Relaxed structures: Si0.625Ge0.34375Sn0.03125/Si0.90625Sn0.09375 on Si(001)

Each layer is strained to the substrate's lattice, and an alloy is one quasirandom cell.

A superlattice of the two layers (Ge18Si73Sn5), relaxed in r2SCAN:
96
Lattice="7.682 0 0 0 7.682 0 0 0 33.6552" pbc="T T T"
Ge 3.822 3.874 0.623
Ge 3.866 7.656 0.61
Si 0.025 3.853 0.702
Ge 7.664 7.677 0.691
Si 1.932 3.873 2.081
Ge 5.76 3.869 2.067
Ge 1.956 7.656 2.111
Si 5.733 7.658 2.065
Ge 5.642 1.889 3.431
Si 2.038 1.959 3.418
Si 1.928 5.73 3.536
Ge 5.758 5.795 3.544
Sn 0.025 1.92 4.923
Si 3.811 1.926 4.925
Si 0.027 5.762 4.933
Si 3.816 5.759 4.934
Si 3.859 3.847 6.299
Si 3.803 7.678 6.299
Si 7.657 3.958 6.394
Si 0.035 7.565 6.395
Ge 1.937 3.865 7.731
Si 5.74 3.868 7.723
Si 1.935 7.655 7.736
Ge 5.745 7.656 7.726
Si 1.916 1.894 9.08
Si 5.766 1.951 9.08
Si 5.748 5.73 9.148
Si 1.933 5.786 9.144
Ge 0.006 1.944 10.502
Ge 3.837 1.918 10.481
Si 0.007 5.738 10.505
Si 3.834 5.761 10.478
Si 0.043 3.866 11.922
Ge 3.795 3.888 11.9
Ge 3.864 7.631 11.907
Ge 7.661 7.653 11.933
Ge 5.772 3.872 13.283
Si 5.746 7.647 13.332
Si 1.911 3.868 13.354
Ge 1.938 7.651 13.375
Si 2.022 1.95 14.687
Ge 5.653 1.906 14.663
Si 1.913 5.729 14.808
Ge 5.77 5.77 14.796
Sn 0.008 1.924 16.192
Si 3.825 1.931 16.158
Si 0.018 5.75 16.214
Si 3.822 5.745 16.178
Si 3.844 7.678 17.521
Si 3.843 3.838 17.558
Si 7.675 3.948 17.689
Si 7.671 7.566 17.663
Si 1.953 7.664 18.913
Si 1.951 3.852 18.971
Si 5.727 3.863 18.993
Si 5.723 7.651 18.973
Si 1.939 1.884 20.281
Si 5.744 1.911 20.327
Si 1.957 5.79 20.298
Si 5.723 5.761 20.391
Si 0.025 1.888 21.637
Si 3.816 1.888 21.708
Si 0.05 5.78 21.663
Si 3.788 5.778 21.733
Si 0.143 3.817 22.948
Si 3.696 3.835 23.024
Si 0.031 0.01 23.06
Si 3.817 7.67 23.131
Sn 5.788 3.912 24.405
Si 5.794 7.619 24.406
Si 1.895 0.024 24.514
Si 1.888 3.807 24.504
Si 1.81 5.759 25.82
Si 5.896 5.888 25.923
Si 1.91 1.916 25.954
Sn 5.748 1.813 26.077
Si 0.041 5.793 27.354
Sn 3.825 5.789 27.357
Si 0.141 1.911 27.476
Si 3.682 1.902 27.501
Si 0.028 3.869 28.757
Si 0.056 7.672 28.802
Si 3.791 0.087 28.937
Si 3.814 3.762 28.879
Si 5.793 3.82 30.149
Si 5.8 0.029 30.174
Si 1.889 3.854 30.207
Si 1.883 7.679 30.266
Si 5.785 5.754 31.508
Si 1.884 1.938 31.586
Si 5.803 1.936 31.569
Si 1.898 5.753 31.582
Si 3.855 5.758 32.848
Si 3.844 1.931 32.892
Si 7.67 5.734 32.946
Si 0.002 1.955 32.982
